Crystal record: Cu2TeI2Br4 (P-1)

This crystal was built from Cu2TeBr6 (R-3; itself a constructed crystal) by replacing 33.3% of the Br by I in an ordered pattern.

How was it computed?
The geometry is from r2SCAN+D3(BJ) (our DFT code, 500 eV cutoff) under symmetry constraints. Values from the hybrid HSE06+D3(BJ) (our DFT code) and rVV10 (our DFT code) follow a separate relaxation.

Computing times, on virtual CPUs of a shared AMD EPYC server
Method | k-points | One run
r2SCAN+D3(BJ) (our DFT code) | 4×4×4 | 89 s on 1 CPU
rVV10 (our DFT code) | 4×4×4 | 88 s on 1 CPU
r2SCAN+rVV10 (our DFT code) | 4×4×4 | 65 s on 2 CPUs
HSE06+D3(BJ) (our DFT code) | 3×3×3 | 76 s on 2 CPUs
One run is the wall time to compute the 9-atom cell from scratch, at fixed geometry with those k-points, plus any analysis of its bands, orbitals and charges, which differs between methods. Semilocal runs correct the energies, forces and stresses of HSE06+D3(BJ) (our DFT code) for a coarse k-mesh, and a single run's time leaves them out.

Spin-orbit coupling is left out of the properties listed below, though the crystal holds I and Te. The formation energy's elemental references include the Br2 molecule and the I2 molecule. HSE06+D3(BJ) (our DFT code): In tests on layered crystals, this functional made a layer's own lattice about 1% too small, and put the layers about 3% too close. The HSE06+D3(BJ) k-mesh is coarse, which can put its gap about 0.05 eV off.

Where are the atoms?
{"space_group": "P-1 (No. 2)", "abc_angstrom": [6.841, 7.015, 7.566], "angles": [64.34, 65.29, 61.21], "sites": [["Cu", "2i", 0.2784, 0.2521, 0.2212], ["Br", "2i", 0.9311, 0.2465, 0.238], ["I", "2i", 0.2745, 0.5844, 0.2659], ["Br", "2i", 0.3973, 0.089, 0.7545], ["Te", "1a", 0, 0, 0]]}

What is known of its stability?
At 0 K, r2SCAN+D3(BJ) finds no imaginary vibration at the zone centre. Its r2SCAN+D3(BJ) energy of mixing from Cu2TeBr6 and Cu2TeI6 in the R-3 structure is +4 meV/atom.

What does the calculation predict?
Method | Band gap (eV) | Formation energy (eV/atom) | Volume per atom (Å³) | Bulk modulus (GPa)
r2SCAN+D3(BJ) | 1.31 | −0.476 | 30.73 | n/a
HSE06+D3(BJ) | 2.03 | −0.514 | 29.04 | 20
rVV10 | 0.93 | −0.529 | 31.13 | 19

In r2SCAN+D3(BJ) the gap is nearly direct; the valence edge is mainly Cu d, Br p and I p; the conduction edge is mainly Te p and Br p. VdW-DF2 in the program VASP disagrees on the volume per atom, giving 35.06 Å³.